Relaxed surfaces of NdPtPb (P-62m)

Miller indices refer to the conventional cell with roughly a = 7.7 Å, c = 4.1 Å. A slab's termination, or an adsorbate's site, needn't be the most stable one. Unless it was free, the lattice is the bulk crystal's, which may come from another functional.

A (11-21) slab (9 Nd, 9 Pb and 9 Pt atoms), relaxed in RPBE with the first 9 atoms held:
27
Lattice="8.9464 0 0 -1.5351 8.8137 0 0 0 22.7055" pbc="T T F"
Pt 1.959 2.329 10.634
Pb 0.08 0.095 10.677
Nd 5.337 6.347 11.172
Pb 4.737 2.894 11.331
Pb 2.039 5.164 11.331
Nd 8.066 3.276 11.802
Nd 1.843 8.508 11.802
Pt 6.432 0.556 12.071
Pt -0.556 6.432 12.071
Pb 5.552 6.603 7.574
Pt 7.336 8.724 7.958
Pb 2.803 0.633 8.159
Pb 0.143 2.87 8.159
Nd 3.478 4.136 8.493
Nd 6.167 0.948 8.974
Nd -0.125 6.238 8.974
Pt 6.463 4.182 9.261
Pt 3.011 7.085 9.261
Pt 4.037 4.801 13.465
Pb 2.069 2.461 13.741
Nd 7.281 8.658 13.928
Nd 5.35 2.022 14.45
Nd 1.074 5.617 14.45
Pt 8.242 2.855 14.593
Pb 6.646 5.304 14.609
Pb 4.085 7.458 14.609
Pt 1.399 8.61 14.593

A (11-21) slab (9 Nd, 9 Pb and 9 Pt atoms), relaxed in RPBE with the first 14 atoms held:
27
Lattice="8.9464 0 0 -1.5351 8.8137 0 0 0 22.7055" pbc="T T F"
Pb 5.552 6.603 6.324
Pt 7.336 8.724 6.708
Pb 2.803 0.633 6.909
Pb 0.143 2.87 6.909
Nd 3.478 4.136 7.243
Nd 6.167 0.948 7.724
Nd -0.125 6.238 7.724
Pt 6.463 4.182 8.011
Pt 3.011 7.085 8.011
Pb 0.08 0.095 9.427
Pt 1.959 2.329 9.384
Nd 5.337 6.347 9.922
Pb 4.737 2.894 10.081
Pb 2.039 5.164 10.081
Nd 8.075 3.276 10.434
Nd 1.842 8.517 10.434
Pt 6.411 0.514 10.82
Pt -0.594 6.404 10.82
Pt 4.024 4.785 12.21
Pb 2.055 2.444 12.465
Nd 7.27 8.646 12.667
Nd 5.338 2.002 13.177
Nd 1.056 5.602 13.177
Pt 8.225 2.841 13.254
Pb 6.638 5.277 13.334
Pb 4.06 7.445 13.334
Pt 1.388 8.59 13.254

A (11-21) slab with C added as an adsorbate (1 C, 9 Nd, 9 Pb and 9 Pt atoms), relaxed in RPBE with the first 16 atoms held:
28
Lattice="8.9464 0 0 -1.5351 8.8137 0 0 0 22.7055" pbc="T T F"
Pb 6.646 5.304 6.847
Pb 4.085 7.458 6.847
Pt 8.242 2.855 6.863
Pt 1.399 8.61 6.863
Nd 5.35 2.022 7.005
Nd 1.074 5.617 7.005
Nd 7.281 8.658 7.527
Pb 2.069 2.461 7.715
Pt 4.037 4.801 7.991
Pt 6.432 0.556 9.384
Pt -0.556 6.432 9.384
Nd 8.066 3.276 9.653
Nd 1.843 8.508 9.653
Pb 4.737 2.894 10.124
Pb 2.039 5.164 10.124
Nd 5.337 6.347 10.283
Pb 0.145 0.18 10.753
Pt 1.93 2.356 10.786
Pt 6.548 3.935 12.237
Pt 2.548 7.317 12.327
Nd 6.145 0.834 12.407
Nd -0.222 6.196 12.42
C 4.121 6.195 12.415
Nd 3.492 3.961 13.022
Pb 2.623 0.681 13.345
Pb 0.039 2.772 13.377
Pt 7.123 8.552 13.461
Pb 5.757 6.227 14.193

A (11-21) slab with C added as an adsorbate (1 C, 9 Nd, 9 Pb and 9 Pt atoms), relaxed in RPBE with the first 14 atoms held:
28
Lattice="8.9464 0 0 -1.5351 8.8137 0 0 0 22.7055" pbc="T T F"
Pb 5.552 6.603 6.324
Pt 7.336 8.724 6.708
Pb 2.803 0.633 6.909
Pb 0.143 2.87 6.909
Nd 3.478 4.136 7.243
Nd 6.167 0.948 7.724
Nd -0.125 6.238 7.724
Pt 6.463 4.182 8.011
Pt 3.011 7.085 8.011
Pb 0.08 0.095 9.427
Pt 1.959 2.329 9.384
Nd 5.337 6.347 9.922
Pb 4.737 2.894 10.081
Pb 2.039 5.164 10.081
Nd 8.116 3.204 10.492
Nd 1.764 8.546 10.492
Pt 6.326 0.485 10.75
Pt -0.608 6.315 10.75
Pt 4.162 4.95 12.235
Pb 2.254 2.68 12.332
Nd 6.784 8.068 12.729
Nd 5.389 1.922 13.205
Nd 0.969 5.639 13.205
Pt 8.433 2.389 13.372
Pb 6.807 4.868 13.366
Pb 3.628 7.542 13.366
Pt 0.906 8.718 13.372
C 0.864 1.027 13.728

A (11-21) slab with C added as an adsorbate (1 C, 9 Nd, 9 Pb and 9 Pt atoms), relaxed in RPBE with the first 16 atoms held:
28
Lattice="8.9464 0 0 -1.5351 8.8137 0 0 0 22.7055" pbc="T T F"
Pb 6.646 5.304 6.847
Pb 4.085 7.458 6.847
Pt 8.242 2.855 6.863
Pt 1.399 8.61 6.863
Nd 5.35 2.022 7.005
Nd 1.074 5.617 7.005
Nd 7.281 8.658 7.527
Pb 2.069 2.461 7.715
Pt 4.037 4.801 7.991
Pt 6.432 0.556 9.384
Pt -0.556 6.432 9.384
Nd 8.066 3.276 9.653
Nd 1.843 8.508 9.653
Pb 4.737 2.894 10.124
Pb 2.039 5.164 10.124
Nd 5.337 6.347 10.283
Pb 0.157 0.187 10.653
Pt 1.97 2.343 10.829
Pt 6.342 3.953 12.294
Pt 2.807 6.926 12.294
Nd 6.16 0.736 12.439
Nd -0.332 6.195 12.439
C 6.375 7.581 12.357
Nd 3.29 3.914 12.977
Pb 2.838 0.478 13.34
Pb -0.017 2.879 13.341
Pt 0.049 0.059 13.493
Pb 5.3 6.303 13.992

A (11-21) slab (9 Nd, 9 Pb and 9 Pt atoms), relaxed in RPBE with the first 16 atoms held:
27
Lattice="8.9464 0 0 -1.5351 8.8137 0 0 0 22.7055" pbc="T T F"
Pb 6.646 5.304 6.847
Pb 4.085 7.458 6.847
Pt 8.242 2.855 6.863
Pt 1.399 8.61 6.863
Nd 5.35 2.022 7.005
Nd 1.074 5.617 7.005
Nd 7.281 8.658 7.527
Pb 2.069 2.461 7.715
Pt 4.037 4.801 7.991
Pt 6.432 0.556 9.384
Pt -0.556 6.432 9.384
Nd 8.066 3.276 9.653
Nd 1.843 8.508 9.653
Pb 4.737 2.894 10.124
Pb 2.039 5.164 10.124
Nd 5.337 6.347 10.283
Pb 0.146 0.175 10.728
Pt 1.957 2.327 10.754
Pt 6.458 4.186 12.19
Pt 3.016 7.081 12.191
Nd 6.175 0.922 12.457
Nd -0.151 6.243 12.457
Nd 3.479 4.137 12.954
Pb 2.806 0.64 13.269
Pb 0.149 2.873 13.268
Pt 7.332 8.719 13.448
Pb 5.546 6.597 13.881

A (11-21) slab with CH3 added as an adsorbate (1 C, 3 H, 9 Nd, 9 Pb and 9 Pt atoms), relaxed in RPBE with the first 16 atoms held:
31
Lattice="8.9464 0 0 -1.5351 8.8137 0 0 0 22.7055" pbc="T T F"
Pb 6.646 5.304 6.847
Pb 4.085 7.458 6.847
Pt 8.242 2.855 6.863
Pt 1.399 8.61 6.863
Nd 5.35 2.022 7.005
Nd 1.074 5.617 7.005
Nd 7.281 8.658 7.527
Pb 2.069 2.461 7.715
Pt 4.037 4.801 7.991
Pt 6.432 0.556 9.384
Pt -0.556 6.432 9.384
Nd 8.066 3.276 9.653
Nd 1.843 8.508 9.653
Pb 4.737 2.894 10.124
Pb 2.039 5.164 10.124
Nd 5.337 6.347 10.283
Pt 1.945 2.312 10.707
Pb 0.111 0.132 10.821
Pt 6.476 4.176 12.196
Pt 3.004 7.096 12.196
Nd 6.23 0.884 12.445
Nd -0.196 6.288 12.444
Nd 3.432 4.081 12.941
Pb 2.823 0.667 13.181
Pb 0.172 2.894 13.181
Pt 7.252 8.613 13.65
Pb 5.431 6.457 13.89
C 7.37 8.735 15.758
H 0.614 0.757 16.039
H 7.911 0.083 16.201
H -1.165 7.805 16.179

A (11-21) slab with CH3 added as an adsorbate (1 C, 3 H, 9 Nd, 9 Pb and 9 Pt atoms), relaxed in RPBE with the first 14 atoms held:
31
Lattice="8.9464 0 0 -1.5351 8.8137 0 0 0 22.7055" pbc="T T F"
Pb 5.552 6.603 6.324
Pt 7.336 8.724 6.708
Pb 2.803 0.633 6.909
Pb 0.143 2.87 6.909
Nd 3.478 4.136 7.243
Nd 6.167 0.948 7.724
Nd -0.125 6.238 7.724
Pt 6.463 4.182 8.011
Pt 3.011 7.085 8.011
Pb 0.08 0.095 9.427
Pt 1.959 2.329 9.384
Nd 5.337 6.347 9.922
Pb 4.737 2.894 10.081
Pb 2.039 5.164 10.081
Nd 8.083 3.257 10.427
Nd 1.855 8.518 10.483
Pt 6.423 0.513 10.779
Pt -0.594 6.382 10.811
Pt 3.951 4.767 12.211
Pb 2.099 2.411 12.47
Nd 7.324 8.622 12.705
Nd 5.341 1.947 13.166
Pt 8.267 2.83 13.241
Nd 1.025 5.628 13.215
Pb 4.047 7.485 13.236
Pb 6.578 5.223 13.257
Pt 1.321 8.569 13.464
C 0.101 7.799 15.148
H -0.986 8.022 15.239
H 0.161 6.743 15.496
H 0.581 8.388 15.948

A (11-21) slab with CH3 added as an adsorbate (1 C, 3 H, 9 Nd, 9 Pb and 9 Pt atoms), relaxed in RPBE with the first 14 atoms held:
31
Lattice="8.9464 0 0 -1.5351 8.8137 0 0 0 22.7055" pbc="T T F"
Pb 5.552 6.603 6.324
Pt 7.336 8.724 6.708
Pb 2.803 0.633 6.909
Pb 0.143 2.87 6.909
Nd 3.478 4.136 7.243
Nd 6.167 0.948 7.724
Nd -0.125 6.238 7.724
Pt 6.463 4.182 8.011
Pt 3.011 7.085 8.011
Pb 0.08 0.095 9.427
Pt 1.959 2.329 9.384
Nd 5.337 6.347 9.922
Pb 4.737 2.894 10.081
Pb 2.039 5.164 10.081
Nd 1.832 8.521 10.427
Nd 8.07 3.276 10.476
Pt 6.401 0.513 10.812
Pt -0.585 6.405 10.768
Pt 4.039 4.755 12.201
Pb 2 2.498 12.435
Nd 7.235 8.684 12.742
Nd 5.337 1.998 13.193
Pb 6.717 5.238 13.197
Nd 1.024 5.617 13.163
Pt 1.386 8.634 13.224
Pb 4.028 7.41 13.289
Pt 8.117 2.751 13.58
H 0.582 0.838 15.094
C 8.497 1.26 15.125
H 7.79 0.415 15.257
H 8.445 1.832 16.065
